Relaxed crystal structures

SrFe2As2 (Fmmm), relaxed in PBE:
{"group": "Fmmm", "cell": {"a": 5.637, "b": 5.521, "c": 12.179}, "sites": [["Sr", "4a", 0, 0, 0], ["Fe", "8f", 0.25, 0.25, 0.25], ["As", "8i", 0, 0, 0.3581]]}

Ca2FeN2 (C2/m), relaxed in PBE:
{"group": "C2/m", "cell": {"a": 10.859, "b": 4.974, "c": 6.812, "beta": 121.77}, "sites": [["Ca", "4i", 0.4571, 0, 0.2299], ["Ca", "4i", 0.8191, 0, 0.4052], ["Fe", "4i", 0.1274, 0, 0.1242], ["N", "4i", 0.9806, 0, 0.1949], ["N", "4i", 0.3125, 0, 0.3894]]}

FeWN2 (P63/mmc), relaxed in PBE:
{"group": "P6_3/mmc", "cell": {"a": 2.877, "c": 10.977}, "sites": [["Fe", "2a", 0, 0, 0], ["W", "2b", 0, 0, 0.25], ["N", "4f", "1/3", "2/3", 0.1305]]}

SrMn2N2 (P-3m1), relaxed in PBE:
{"group": "P-3m1", "cell": {"a": 3.518, "c": 6.161}, "sites": [["Sr", "1a", 0, 0, 0], ["Mn", "2d", "1/3", "2/3", 0.6062], ["N", "2d", "1/3", "2/3", 0.2952]]}

LiSr2Fe2N3 (C2/c), relaxed in PBE:
{"group": "C2/c", "cell": {"a": 6.543, "b": 11.339, "c": 6.542, "beta": 92.48}, "sites": [["Sr", "8f", 0.2472, 0.4319, 0.9022], ["Fe", "8f", 0.6321, 0.2949, 0.1073], ["N", "8f", 0.6393, 0.1391, 0.0155], ["N", "4e", 0, 0.9112, 0.25], ["Li", "4e", 0, 0.3109, 0.25]]}

Sr2Fe2N3 (C2/c), relaxed in PBE:
{"group": "C2/c", "cell": {"a": 6.438, "b": 10.929, "c": 6.791, "beta": 89.36}, "sites": [["Sr", "8f", 0.2461, 0.4201, 0.9179], ["Fe", "8f", 0.6426, 0.3009, 0.109], ["N", "8f", 0.6549, 0.1391, 0.0444], ["N", "4e", 0, 0.914, 0.25]]}

Sr2Mn2N3 (C2/c), relaxed in PBE:
{"group": "C2/c", "cell": {"a": 6.566, "b": 10.856, "c": 6.937, "beta": 90.94}, "sites": [["Sr", "8f", 0.2341, 0.4149, 0.9199], ["Mn", "8f", 0.6455, 0.3049, 0.1076], ["N", "8f", 0.6591, 0.1407, 0.051], ["N", "4e", 0, 0.9042, 0.25]]}

Sr2NiFe2N3 (C2/c), relaxed in PBE:
{"group": "C2/c", "cell": {"a": 6.713, "b": 11.144, "c": 6.376, "beta": 92.93}, "sites": [["Sr", "8f", 0.2476, 0.4225, 0.8976], ["Fe", "8f", 0.6382, 0.3011, 0.1048], ["N", "8f", 0.6282, 0.1439, 0.0043], ["N", "4e", 0, 0.9102, 0.25], ["Ni", "4e", 0, 0.3128, 0.25]]}

Li3FeN2 (Ibam), relaxed in PBE:
{"group": "Ibam", "cell": {"a": 4.837, "b": 9.595, "c": 4.715}, "sites": [["Fe", "4a", 0, 0, 0.25], ["Li", "4b", 0.5, 0, 0.25], ["Li", "8g", 0, 0.2577, 0.25], ["N", "8j", 0.2238, 0.1146, 0]]}

Li5Fe2N4 (I222), relaxed in PBE:
{"group": "I222", "cell": {"a": 4.785, "b": 9.297, "c": 4.698}, "sites": [["Fe", "2a", 0, 0, 0], ["Fe", "2c", 0, 0, 0.5], ["Li", "2b", 0.5, 0, 0], ["Li", "4g", 0, 0.2923, 0], ["Li", "4h", 0.5, 0.2412, 0], ["N", "8k", 0.203, 0.1193, 0.2361]]}

Li3Sr3Fe4N6 (P1), relaxed in PBE:
{"group": "P1", "cell": {"a": 6.406, "b": 6.62, "c": 6.443, "alpha": 90.03, "beta": 92.16, "gamma": 118.67}, "sites": [["Li", "1a", 0.824, 0.81, 0.965], ["Sr", "1a", 0.2977, 0.1831, 0.6041], ["Sr", "1a", 0.161, 0.3243, 0.1053], ["Sr", "1a", 0.6443, 0.8096, 0.4284], ["Fe", "1a", 0.294, 0.9126, 0.115], ["Fe", "1a", 0.0294, 0.6512, 0.398], ["Fe", "1a", 0.62, 0.0497, 0.9023], ["Fe", "1a", 0.8931, 0.3312, 0.6118], ["N", "1a", 0.4731, 0.7728, 0.0306], ["N", "1a", 0.1898, 0.5024, 0.5025], ["N", "1a", 0.4419, 0.1834, 0.9804], ["N", "1a", 0.732, 0.4735, 0.4944], ["N", "1a", 0.0478, 0.9024, 0.2592], ["N", "1a", 0.8825, 0.0941, 0.7695], ["Li", "1a", 0.6692, 0.3361, 0.2107], ["Li", "1a", 0.2513, 0.6845, 0.7696]]}

Sr2CuFe2N3 (C2/c), relaxed in PBE:
{"group": "C2/c", "cell": {"a": 6.687, "b": 11.297, "c": 6.444, "beta": 92.59}, "sites": [["Sr", "8f", 0.2489, 0.4279, 0.8979], ["Fe", "8f", 0.6335, 0.2975, 0.1075], ["N", "8f", 0.6343, 0.1395, 0.0116], ["N", "4e", 0, 0.9122, 0.25], ["Cu", "4e", 0, 0.3205, 0.25]]}
